Relaxed point defects in Cu2Al2Se3S (C2)

Each is one defect in a periodic cell, named by the atoms that it adds and removes. Nearby atoms may have rearranged, and its site needn't be the most stable one. Unless it was free, the lattice is the bulk crystal's, which may come from another functional.

Cr in place of one Al atom (Al11CrCu12S6Se18, charge +1, atomic moments summing to 1.8 μB), relaxed in HSE06:
48
Lattice="3.6279 -8.2782 4.936 3.6279 8.2782 4.936 -4.9292 0 9.8682" pbc="T T T"
Se 1.211 -1.463 3.684
Se 1.219 4.019 3.653
Cu -0.669 -0.007 4.202
Se 3.633 6.797 4.943
Se 3.648 -4.264 4.975
Se 3.62 1.268 4.95
Cu 1.853 -2.766 5.634
Cu 1.819 2.771 5.648
Se -0.044 1.29 6.179
Cr 4.168 -5.725 6.817
Al 4.19 -0.112 6.816
Al 4.192 5.396 6.8
S 2.32 -6.931 7.426
S 2.405 -1.394 7.41
S 2.387 4.144 7.396
Al 0.545 -5.628 8.013
Al 0.597 -0.13 7.989
Al 0.597 5.406 8.005
Se -1.265 -1.473 8.637
Se 4.829 1.298 8.634
Se -1.277 4.052 8.625
Cu 2.994 -2.806 9.144
Cu 2.958 2.77 9.15
Cu -3.099 0.016 9.176
Se 1.165 -4.259 9.869
Se 1.172 1.251 9.863
Se 1.156 6.799 9.868
Cu -0.63 -2.778 10.596
Cu 5.442 0 10.609
Cu -0.592 2.748 10.564
Se 3.59 -1.484 11.099
Se -2.442 1.305 11.109
Se 3.594 4.064 11.115
Al 1.716 -5.643 11.74
Al 1.727 -0.123 11.743
Al 1.726 5.414 11.736
S -0.064 -1.393 12.337
S -0.07 4.147 12.325
S -0.077 -6.896 12.353
Al -1.871 -5.628 12.934
Al -1.851 5.418 12.933
Al -1.836 -0.117 12.953
Se 2.334 1.28 13.57
Cu 0.478 -2.768 14.091
Cu 0.477 2.764 14.07
Cu 2.975 -0.002 15.539
Se 1.118 4.044 16.046
Se 1.112 -1.473 16.051

Cr in place of one Al atom (Al11CrCu12S6Se18, atomic moments summing to 2.6 μB), relaxed in HSE06:
48
Lattice="3.6279 -8.2782 4.936 3.6279 8.2782 4.936 -4.9292 0 9.8682" pbc="T T T"
Se 1.2 -1.436 3.681
Se 1.312 4.018 3.78
Cu -0.687 0.042 4.16
Se 3.576 -4.283 4.882
Se 3.631 1.253 4.953
Cu 1.839 -2.764 5.622
Cu 1.866 2.743 5.755
Se -0.037 1.283 6.178
Cr 4.165 -5.589 6.837
Al 4.19 -0.145 6.804
Al 4.196 5.422 6.804
S 2.33 -6.91 7.346
S 2.399 -1.409 7.407
S 2.414 4.171 7.457
Al 0.569 -5.656 7.993
Al 0.605 -0.131 7.992
Al 0.594 5.409 8.01
Se -1.263 -1.461 8.635
Se 4.826 1.273 8.608
Se -1.266 4.045 8.625
Cu 3.015 -2.852 9.11
Cu -3.083 0.053 9.195
Cu 2.978 2.75 9.169
Se 1.162 -4.28 9.86
Se 1.173 1.245 9.868
Se 1.165 6.806 9.868
Cu -0.624 -2.778 10.594
Cu 5.403 -0.033 10.585
Cu -0.607 2.743 10.583
Se 3.559 -1.514 11.093
Se -2.486 1.344 11.147
Se 3.586 4.063 11.127
Al 1.724 -5.646 11.74
Al 1.722 -0.137 11.742
Al 1.729 5.42 11.738
S -0.076 -6.897 12.339
S -0.075 -1.39 12.344
S -0.065 4.16 12.319
Al -1.895 -5.639 12.886
Al -1.853 -0.099 12.935
Al -1.839 5.42 12.978
Se 2.34 1.273 13.562
Cu 0.456 -2.799 14.088
Cu 0.477 2.755 14.05
Se -1.272 6.831 14.821
Cu 2.965 -0.017 15.541
Se 1.101 4.051 16.011
Se 1.113 -1.509 16.06

Cr in place of one Al atom (Al11CrCu12S6Se18, charge -1, atomic moments summing to 3.3 μB), relaxed in HSE06:
48
Lattice="3.6279 -8.2782 4.936 3.6279 8.2782 4.936 -4.9292 0 9.8682" pbc="T T T"
Se 1.204 -1.411 3.663
Se 1.255 4 3.77
Cu -0.694 0.028 4.214
Se 3.595 1.231 4.954
Cu 1.848 -2.774 5.596
Cu 1.856 2.777 5.745
Se -0.032 1.291 6.197
Cr 4.181 -5.767 6.827
Al 4.191 -0.151 6.801
Al 4.194 5.447 6.797
S 2.397 -1.416 7.391
S 2.208 -6.926 7.455
S 2.429 4.177 7.457
Al 0.504 -5.657 8.038
Al 0.621 -0.135 7.995
Al 0.602 5.408 8.003
Se -1.254 -1.46 8.62
Se 4.863 1.275 8.59
Se -1.243 4.041 8.614
Cu 3.009 -2.823 9.121
Cu -3.089 0.061 9.187
Cu 3.037 2.766 9.163
Se 1.252 1.237 9.845
Se 1.149 -4.264 9.878
Se 1.144 6.788 9.881
Cu -0.64 -2.769 10.592
Cu 5.42 0.007 10.606
Cu -0.493 2.784 10.558
Se 3.562 -1.498 11.111
Se -2.327 1.335 11.085
Se 3.58 4.064 11.149
Al 1.719 -5.647 11.74
Al 1.721 -0.134 11.743
Al 1.719 5.414 11.743
S -0.081 -6.897 12.325
S -0.06 -1.397 12.339
S -0.076 4.175 12.333
Al -1.869 -5.593 12.898
Al -1.84 -0.087 12.885
Al -1.901 5.382 12.989
Se 2.264 1.28 13.582
Cu 0.467 -2.812 14.064
Cu 0.41 2.764 14.07
Se -1.33 -4.272 14.735
Se -1.288 6.833 14.804
Cu 2.949 -0.019 15.536
Se 1.084 4.063 16.001
Se 1.106 -1.523 16.062

Cr in place of one Al atom (Al11CrCu12S6Se18, charge -2, atomic moments summing to 3.9 μB), relaxed in HSE06:
48
Lattice="3.6279 -8.2782 4.936 3.6279 8.2782 4.936 -4.9292 0 9.8682" pbc="T T T"
Se 1.199 -1.415 3.669
Se 1.263 4.086 3.795
Cu -0.695 0.003 4.255
Se 3.579 1.219 4.935
Cu 1.837 -2.763 5.606
Cu 1.861 2.803 5.717
Se -0.022 1.301 6.2
Al 4.205 -0.134 6.788
Al 4.203 5.456 6.798
Cr 4.036 -5.655 6.85
S 2.197 -7.067 7.442
S 2.401 -1.393 7.383
S 2.438 4.18 7.461
Al 0.582 -5.728 8.017
Al 0.625 -0.126 7.996
Al 0.601 5.398 8.01
Se -1.234 -1.481 8.604
Se 4.88 1.283 8.585
Se -1.228 4.017 8.631
Cu 2.993 -2.791 9.105
Cu -3.046 0.064 9.172
Cu 3.043 2.76 9.164
Se 1.24 1.251 9.85
Se 1.16 -4.287 9.858
Se 1.135 6.758 9.904
Cu -0.631 -2.79 10.583
Cu 5.409 -0.062 10.554
Cu -0.573 2.722 10.614
Se 3.531 -1.515 11.127
Se -2.426 1.315 11.106
Se 3.603 4.034 11.16
Al 1.724 -5.641 11.739
Al 1.731 5.37 11.746
Al 1.718 -0.12 11.752
S -0.075 -6.885 12.329
S -0.053 -1.393 12.319
S -0.083 4.166 12.336
Al -1.859 -0.09 12.84
Al -1.844 -5.553 12.94
Al -1.896 5.4 13.008
Se 2.267 1.299 13.58
Cu 0.522 -2.778 14.038
Cu 0.392 2.758 14.077
Se -1.305 -4.173 14.707
Se -1.242 6.846 14.802
Cu 2.956 -0.001 15.532
Se 1.081 4.054 16.001
Se 1.122 -1.507 16.065

Cr in place of one Al atom (Al11CrCu12S6Se18, charge +3, atomic moments summing to 1.8 μB), relaxed in HSE06:
48
Lattice="3.6279 -8.2782 4.936 3.6279 8.2782 4.936 -4.9292 0 9.8682" pbc="T T T"
Se 1.219 -1.454 3.693
Se 1.225 4.034 3.659
Cu -0.666 -0.006 4.191
Se 3.647 -4.268 4.975
Se 3.623 1.259 4.954
Cu 1.851 -2.787 5.631
Cu 1.841 2.758 5.641
Se -0.006 1.283 6.158
Cr 4.158 -5.737 6.827
Al 4.194 5.431 6.795
Al 4.191 -0.138 6.852
S 2.286 -6.931 7.426
S 2.398 -1.418 7.411
S 2.402 4.147 7.389
Al 0.523 -5.619 8.027
Al 0.606 -0.139 7.979
Al 0.599 5.411 7.998
Se -1.268 -1.457 8.649
Se 4.801 1.315 8.645
Se -1.268 4.047 8.624
Cu 2.986 -2.803 9.16
Cu -3.105 0.02 9.16
Cu 2.924 2.772 9.171
Se 1.166 -4.248 9.87
Se 1.169 1.247 9.871
Se 1.158 6.824 9.854
Cu -0.632 -2.793 10.577
Cu 5.439 0.009 10.597
Cu -0.563 2.761 10.567
Se 3.597 -1.477 11.093
Se -2.414 1.314 11.09
Se 3.589 4.064 11.11
Al 1.731 -5.643 11.73
Al 1.714 -0.16 11.745
Al 1.731 5.454 11.73
S -0.069 -6.905 12.34
S -0.073 -1.434 12.341
S -0.057 4.151 12.337
Al -1.862 -5.637 12.923
Al -1.83 -0.134 12.921
Al -1.848 5.43 12.948
Se 2.281 1.27 13.581
Cu 0.498 -2.773 14.111
Cu 0.445 2.748 14.11
Se -1.294 6.832 14.807
Cu 2.983 -0.006 15.523
Se 1.12 -1.468 16.049
Se 1.114 4.052 16.04

Cr in place of one Al atom (Al11CrCu12S6Se18, charge -3, atomic moments summing to 3.4 μB), loosely relaxed in HSE06:
48
Lattice="3.6279 -8.2782 4.936 3.6279 8.2782 4.936 -4.9292 0 9.8682" pbc="T T T"
Se 1.281 -1.492 3.762
Se 1.347 4.137 3.848
Cu -0.623 -0.075 4.289
Se 3.625 1.275 4.958
Cu 1.909 -2.984 5.812
Cu 1.853 2.78 5.756
Se -0.058 1.321 6.22
Al 4.207 -0.112 6.806
Al 4.203 5.474 6.841
Cr 3.843 -5.555 7.007
S 2.253 -7.271 7.399
S 2.399 -1.333 7.41
S 2.399 4.235 7.454
Al 1.137 -5.399 7.855
Al 0.61 -0.103 8.02
Al 0.563 5.478 7.988
Cu 2.701 -3.548 8.203
Se -1.238 -1.477 8.619
Se 4.869 1.295 8.612
Se -1.202 4.037 8.696
Cu 2.943 2.714 9.085
Cu -3.027 0.089 9.248
Se 1.167 1.254 9.894
Se 1.103 6.8 9.912
Se 1.056 -4.234 10.034
Cu 5.304 -0.205 10.521
Cu -0.704 -2.714 10.701
Cu -0.658 2.71 10.686
Se 3.415 -1.615 11.037
Se 3.472 4.023 11.053
Se -2.585 1.399 11.21
Al 1.705 5.394 11.731
Al 1.687 -5.61 11.81
Al 1.816 -0.052 11.827
S -0.075 -6.935 12.357
S -0.047 -1.27 12.351
S -0.069 4.17 12.365
Al -1.826 -5.577 12.925
Al -1.889 -0.044 12.896
Al -1.843 5.439 13.004
Se 2.519 1.466 13.483
Cu 0.551 -2.724 14.005
Cu 0.543 2.7 14.04
Se -1.204 -4.217 14.68
Se -1.222 6.854 14.826
Cu 2.923 0.107 15.435
Se 1.054 4.05 16.017
Se 1.139 -1.462 16.066
